Relaxed surfaces of LaNi5P3 (Cmcm)

Miller indices refer to the conventional cell with roughly a = 3.6 Å, b = 11.7 Å, c = 11.5 Å. A slab's termination, or an adsorbate's site, needn't be the most stable one. Unless it was free, the lattice is the bulk crystal's, which may come from another functional.

A (113) slab with O added as an adsorbate (16 La, 80 Ni, 1 O and 48 P atoms), relaxed in RPBE with the first 75 atoms held:
145
Lattice="6.1814 0 0 0.3593 31.3395 0 0 0 26.035" pbc="T T F"
Ni 5.083 1.828 6.747
Ni 6.087 4.158 6.679
Ni 2.148 17.545 6.828
P 0.983 15.669 7.021
P 4.259 31.321 6.985
P 2.884 12.188 7.188
P 6.162 27.828 7.157
La 1.199 30.803 7.532
Ni 1.165 13.496 7.644
La 4.1 15.176 7.578
Ni 4.45 29.146 7.612
P 0.818 2.5 7.786
P 4.273 3.735 7.777
P 4.059 18.226 7.817
P 1.392 19.402 7.814
Ni 2.199 4.354 7.895
Ni 5.486 20.003 7.947
Ni 1.106 11.025 7.977
Ni 4.939 12.076 8.01
Ni 0.443 25.754 8.037
Ni 4.385 26.675 7.958
Ni 2.036 27.717 7.98
Ni 2.886 1.838 8.088
Ni 3.348 10.109 8.053
Ni 6.14 17.517 8.117
La 4.406 6.98 8.174
Ni 1.142 8.385 8.24
La 1.495 22.639 8.172
Ni 4.418 24.037 8.228
P 5.463 9.772 8.417
P 2.559 25.422 8.399
P 1.277 6.212 8.72
P 4.56 21.875 8.744
Ni 3.238 19.967 9.035
Ni 5.075 1.994 9.242
Ni 6.17 4.261 9.158
Ni 4.348 30.997 9.238
Ni 1.065 15.342 9.275
Ni 2.134 17.691 9.315
P 3.067 29.047 9.442
P 5.965 13.399 9.483
P 1.875 9.823 9.774
P 5.148 25.475 9.761
Ni 1.171 2.08 10.147
Ni 6.083 11.127 10.186
Ni 4.423 17.778 10.153
Ni 3.173 26.772 10.163
La 2.901 12.788 10.279
La 6.187 28.44 10.252
Ni 2.247 7.577 10.449
Ni 5.517 23.227 10.444
P 5.898 0.179 10.461
P 3.227 1.384 10.463
Ni 6.173 8.647 10.52
P 2.972 15.867 10.5
P 0.291 17.068 10.499
Ni 3.26 24.291 10.507
Ni 3.923 9.66 10.562
Ni 1.011 25.318 10.552
La 3.308 4.503 10.707
Ni 0.072 6.1 10.735
Ni 5.018 15.143 10.718
La 0.398 20.171 10.713
Ni 3.324 21.731 10.744
Ni 2.123 30.802 10.675
P 4.31 7.381 11.156
P 1.398 23.051 11.163
P 0.213 3.835 11.389
P 3.475 19.509 11.394
Ni 3.208 28.643 11.712
Ni 4.369 30.932 11.749
Ni 5.161 1.89 11.771
Ni 6.111 12.981 11.764
Ni 1.081 15.279 11.786
Ni 2.243 17.568 11.823
P 1.975 26.702 12.141
P 4.877 11.039 12.156
P 0.765 7.481 12.403
P 4.054 23.16 12.372
Ni 5.027 8.781 12.805
Ni 2.128 24.481 12.791
La 5.053 26.041 12.822
Ni 0.433 31.067 12.821
La 1.768 10.318 12.865
Ni 3.335 15.401 12.864
Ni 1.158 5.207 12.973
Ni 5.092 6.219 12.992
Ni 4.441 20.894 12.982
Ni 2.193 21.92 13.029
P 5.16 29.144 13.036
P 2.478 30.343 13.036
Ni 2.832 7.284 13.074
P 1.883 13.486 13.064
P 5.385 14.699 13.074
Ni 6.116 22.987 13.091
La 2.192 2.079 13.253
Ni 5.185 3.742 13.344
La 5.451 17.775 13.281
Ni 3.93 12.783 13.407
Ni 2.278 19.44 13.371
Ni 1.029 28.434 13.382
P 3.213 5.041 13.746
P 0.305 20.741 13.774
P 5.309 1.473 14.051
P 2.398 17.166 14.091
Ni 3.319 28.521 14.221
Ni 6.231 12.902 14.277
Ni 1.124 15.223 14.294
Ni 4.384 30.869 14.26
Ni 5.091 10.643 14.412
Ni 2.212 26.246 14.5
P 3.778 8.647 14.746
P 0.89 24.339 14.792
P 5.821 5.108 15.09
P 2.895 20.791 15.136
Ni 3.965 6.473 15.27
Ni 1.037 22.177 15.307
La 3.956 23.577 15.367
Ni 5.494 28.699 15.42
Ni 0.149 2.8 15.521
Ni 1.742 4.745 15.469
Ni 2.262 13.056 15.471
Ni 5.01 20.462 15.498
Ni 3.991 3.859 15.555
Ni 2.883 10.535 15.581
Ni 3.416 18.5 15.556
Ni 1.067 19.545 15.58
Ni 6.145 26.212 15.589
P 0.835 11.252 15.674
P 4.058 26.811 15.722
P 1.393 27.988 15.719
Ni 3.93 1.385 15.888
P 4.318 12.314 15.853
Ni 1.013 17.079 15.919
La 4.273 15.41 15.999
La 1.353 31.039 15.964
La 0.556 8.034 16.056
P 2.208 2.688 16.342
P 5.473 18.386 16.376
P 1.216 14.906 16.547
P 4.467 30.55 16.514
Ni 3.304 28.67 16.707
Ni 6.211 13.073 16.789
Ni 5.381 10.633 16.975
O 5.934 8.995 17.663

A (113) slab with O added as an adsorbate (16 La, 80 Ni, 1 O and 48 P atoms), relaxed in RPBE with the first 75 atoms held:
145
Lattice="6.1814 0 0 0.3593 31.3395 0 0 0 26.035" pbc="T T F"
Ni 5.083 1.828 6.747
Ni 6.087 4.158 6.679
Ni 2.148 17.545 6.828
P 0.983 15.669 7.021
P 4.259 31.321 6.985
P 2.884 12.188 7.188
P 6.162 27.828 7.157
La 1.199 30.803 7.532
Ni 1.165 13.496 7.644
La 4.1 15.176 7.578
Ni 4.45 29.146 7.612
P 0.818 2.5 7.786
P 4.273 3.735 7.777
P 4.059 18.226 7.817
P 1.392 19.402 7.814
Ni 2.199 4.354 7.895
Ni 5.486 20.003 7.947
Ni 1.106 11.025 7.977
Ni 4.939 12.076 8.01
Ni 0.443 25.754 8.037
Ni 4.385 26.675 7.958
Ni 2.036 27.717 7.98
Ni 2.886 1.838 8.088
Ni 3.348 10.109 8.053
Ni 6.14 17.517 8.117
La 4.406 6.98 8.174
Ni 1.142 8.385 8.24
La 1.495 22.639 8.172
Ni 4.418 24.037 8.228
P 5.463 9.772 8.417
P 2.559 25.422 8.399
P 1.277 6.212 8.72
P 4.56 21.875 8.744
Ni 3.238 19.967 9.035
Ni 5.075 1.994 9.242
Ni 6.17 4.261 9.158
Ni 4.348 30.997 9.238
Ni 1.065 15.342 9.275
Ni 2.134 17.691 9.315
P 3.067 29.047 9.442
P 5.965 13.399 9.483
P 1.875 9.823 9.774
P 5.148 25.475 9.761
Ni 1.171 2.08 10.147
Ni 6.083 11.127 10.186
Ni 4.423 17.778 10.153
Ni 3.173 26.772 10.163
La 2.901 12.788 10.279
La 6.187 28.44 10.252
Ni 2.247 7.577 10.449
Ni 5.517 23.227 10.444
P 5.898 0.179 10.461
P 3.227 1.384 10.463
Ni 6.173 8.647 10.52
P 2.972 15.867 10.5
P 0.291 17.068 10.499
Ni 3.26 24.291 10.507
Ni 3.923 9.66 10.562
Ni 1.011 25.318 10.552
La 3.308 4.503 10.707
Ni 0.072 6.1 10.735
Ni 5.018 15.143 10.718
La 0.398 20.171 10.713
Ni 3.324 21.731 10.744
Ni 2.123 30.802 10.675
P 4.31 7.381 11.156
P 1.398 23.051 11.163
P 0.213 3.835 11.389
P 3.475 19.509 11.394
Ni 3.208 28.643 11.712
Ni 4.369 30.932 11.749
Ni 5.161 1.89 11.771
Ni 6.111 12.981 11.764
Ni 1.081 15.279 11.786
Ni 2.243 17.568 11.823
P 4.879 11.036 12.146
P 1.975 26.709 12.132
P 0.783 7.49 12.38
P 4.055 23.151 12.393
Ni 5.02 8.771 12.8
La 1.784 10.367 12.828
Ni 2.15 24.494 12.767
La 5.055 26.021 12.841
Ni 0.435 31.07 12.82
Ni 3.328 15.408 12.86
Ni 1.17 5.212 12.972
Ni 5.101 6.224 13.016
Ni 4.421 20.895 13.044
P 5.164 29.147 13.03
P 2.483 30.352 13.034
Ni 2.846 7.295 13.085
P 1.864 13.482 13.068
P 5.372 14.692 13.073
Ni 2.19 21.967 13.121
Ni 6.121 22.987 13.066
La 2.193 2.089 13.256
Ni 5.19 3.744 13.349
La 5.439 17.777 13.283
Ni 2.245 19.45 13.338
Ni 3.921 12.789 13.386
Ni 1.036 28.451 13.372
P 3.218 5.05 13.761
P 0.299 20.733 13.762
P 5.313 1.476 14.054
P 2.368 17.166 14.087
Ni 3.327 28.544 14.225
Ni 6.198 12.874 14.292
Ni 1.102 15.206 14.292
Ni 4.393 30.877 14.258
Ni 5.097 10.61 14.377
Ni 2.225 26.287 14.464
P 0.961 24.362 14.714
P 3.814 8.659 14.816
P 5.813 5.099 15.119
P 2.871 20.762 15.097
Ni 3.953 6.486 15.296
La 0.686 7.892 15.363
Ni 2.201 13.028 15.45
Ni 0.993 22.185 15.403
Ni 5.509 28.697 15.42
Ni 0.154 2.8 15.529
Ni 1.746 4.764 15.482
Ni 3.432 18.528 15.477
Ni 1.013 19.533 15.532
Ni 3.988 3.848 15.561
Ni 2.889 10.514 15.641
La 4.117 23.509 15.626
Ni 6.172 26.21 15.569
P 4.269 12.368 15.75
P 4.083 26.836 15.708
P 1.41 27.998 15.717
P 0.813 11.132 15.759
Ni 4.932 20.524 15.812
Ni 3.933 1.38 15.893
Ni 0.951 17.054 15.903
La 4.233 15.406 15.998
La 1.363 31.045 15.96
P 2.21 2.685 16.35
P 5.435 18.365 16.376
P 1.175 14.887 16.541
O 5.562 22.21 16.544
P 4.478 30.546 16.512
Ni 3.316 28.672 16.719
Ni 6.182 13.037 16.788
Ni 5.18 10.707 16.856

A (113) slab (16 La, 80 Ni and 48 P atoms), relaxed in RPBE with the first 75 atoms held:
144
Lattice="6.1814 0 0 0.3593 31.3395 0 0 0 26.035" pbc="T T F"
Ni 5.083 1.828 6.747
Ni 6.087 4.158 6.679
Ni 2.148 17.545 6.828
P 0.983 15.669 7.021
P 4.259 31.321 6.985
P 2.884 12.188 7.188
P 6.162 27.828 7.157
La 1.199 30.803 7.532
Ni 1.165 13.496 7.644
La 4.1 15.176 7.578
Ni 4.45 29.146 7.612
P 0.818 2.5 7.786
P 4.273 3.735 7.777
P 4.059 18.226 7.817
P 1.392 19.402 7.814
Ni 2.199 4.354 7.895
Ni 5.486 20.003 7.947
Ni 1.106 11.025 7.977
Ni 4.939 12.076 8.01
Ni 0.443 25.754 8.037
Ni 4.385 26.675 7.958
Ni 2.036 27.717 7.98
Ni 2.886 1.838 8.088
Ni 3.348 10.109 8.053
Ni 6.14 17.517 8.117
La 4.406 6.98 8.174
Ni 1.142 8.385 8.24
La 1.495 22.639 8.172
Ni 4.418 24.037 8.228
P 5.463 9.772 8.417
P 2.559 25.422 8.399
P 1.277 6.212 8.72
P 4.56 21.875 8.744
Ni 3.238 19.967 9.035
Ni 5.075 1.994 9.242
Ni 6.17 4.261 9.158
Ni 4.348 30.997 9.238
Ni 1.065 15.342 9.275
Ni 2.134 17.691 9.315
P 3.067 29.047 9.442
P 5.965 13.399 9.483
P 1.875 9.823 9.774
P 5.148 25.475 9.761
Ni 1.171 2.08 10.147
Ni 6.083 11.127 10.186
Ni 4.423 17.778 10.153
Ni 3.173 26.772 10.163
La 2.901 12.788 10.279
La 6.187 28.44 10.252
Ni 2.247 7.577 10.449
Ni 5.517 23.227 10.444
P 5.898 0.179 10.461
P 3.227 1.384 10.463
Ni 6.173 8.647 10.52
P 2.972 15.867 10.5
P 0.291 17.068 10.499
Ni 3.26 24.291 10.507
Ni 3.923 9.66 10.562
Ni 1.011 25.318 10.552
La 3.308 4.503 10.707
Ni 0.072 6.1 10.735
Ni 5.018 15.143 10.718
La 0.398 20.171 10.713
Ni 3.324 21.731 10.744
Ni 2.123 30.802 10.675
P 4.31 7.381 11.156
P 1.398 23.051 11.163
P 0.213 3.835 11.389
P 3.475 19.509 11.394
Ni 3.208 28.643 11.712
Ni 4.369 30.932 11.749
Ni 5.161 1.89 11.771
Ni 6.111 12.981 11.764
Ni 1.081 15.279 11.786
Ni 2.243 17.568 11.823
P 4.879 11.037 12.147
P 1.975 26.701 12.14
P 0.778 7.492 12.383
P 4.053 23.158 12.372
Ni 5.016 8.772 12.802
La 1.785 10.368 12.828
Ni 2.128 24.48 12.791
La 5.053 26.039 12.822
Ni 0.432 31.067 12.82
Ni 3.329 15.408 12.862
Ni 1.167 5.213 12.971
Ni 5.097 6.222 13.014
Ni 4.439 20.893 12.982
Ni 2.191 21.919 13.029
P 5.159 29.141 13.035
P 2.478 30.342 13.036
Ni 2.843 7.295 13.083
P 1.864 13.486 13.07
P 5.375 14.692 13.075
Ni 6.115 22.985 13.091
La 2.19 2.082 13.256
La 5.445 17.771 13.282
Ni 5.192 3.742 13.351
Ni 3.921 12.793 13.386
Ni 2.277 19.438 13.371
Ni 1.028 28.432 13.381
P 3.215 5.044 13.76
P 0.303 20.737 13.774
P 5.306 1.47 14.053
P 2.384 17.162 14.092
Ni 3.316 28.517 14.221
Ni 6.199 12.875 14.293
Ni 1.103 15.213 14.296
Ni 4.385 30.865 14.26
Ni 5.101 10.608 14.381
Ni 2.21 26.242 14.499
P 3.808 8.657 14.814
P 0.889 24.334 14.792
P 5.804 5.094 15.127
P 2.892 20.787 15.137
Ni 3.943 6.482 15.295
Ni 1.034 22.172 15.306
La 0.678 7.886 15.358
Ni 2.207 13.032 15.444
La 3.954 23.571 15.365
Ni 5.491 28.692 15.418
Ni 0.146 2.791 15.53
Ni 1.739 4.754 15.479
Ni 5.008 20.457 15.497
Ni 3.981 3.841 15.558
Ni 2.894 10.515 15.646
Ni 3.414 18.493 15.555
Ni 1.064 19.536 15.576
Ni 6.143 26.206 15.587
P 4.274 12.371 15.746
P 4.056 26.805 15.721
P 1.391 27.982 15.719
P 0.818 11.134 15.76
Ni 3.923 1.373 15.891
Ni 0.998 17.067 15.92
La 4.251 15.409 16.003
La 1.35 31.031 15.959
P 2.202 2.678 16.35
P 5.469 18.384 16.379
P 1.192 14.894 16.549
P 4.466 30.54 16.514
Ni 3.301 28.663 16.707
Ni 6.192 13.049 16.785
Ni 5.188 10.727 16.866
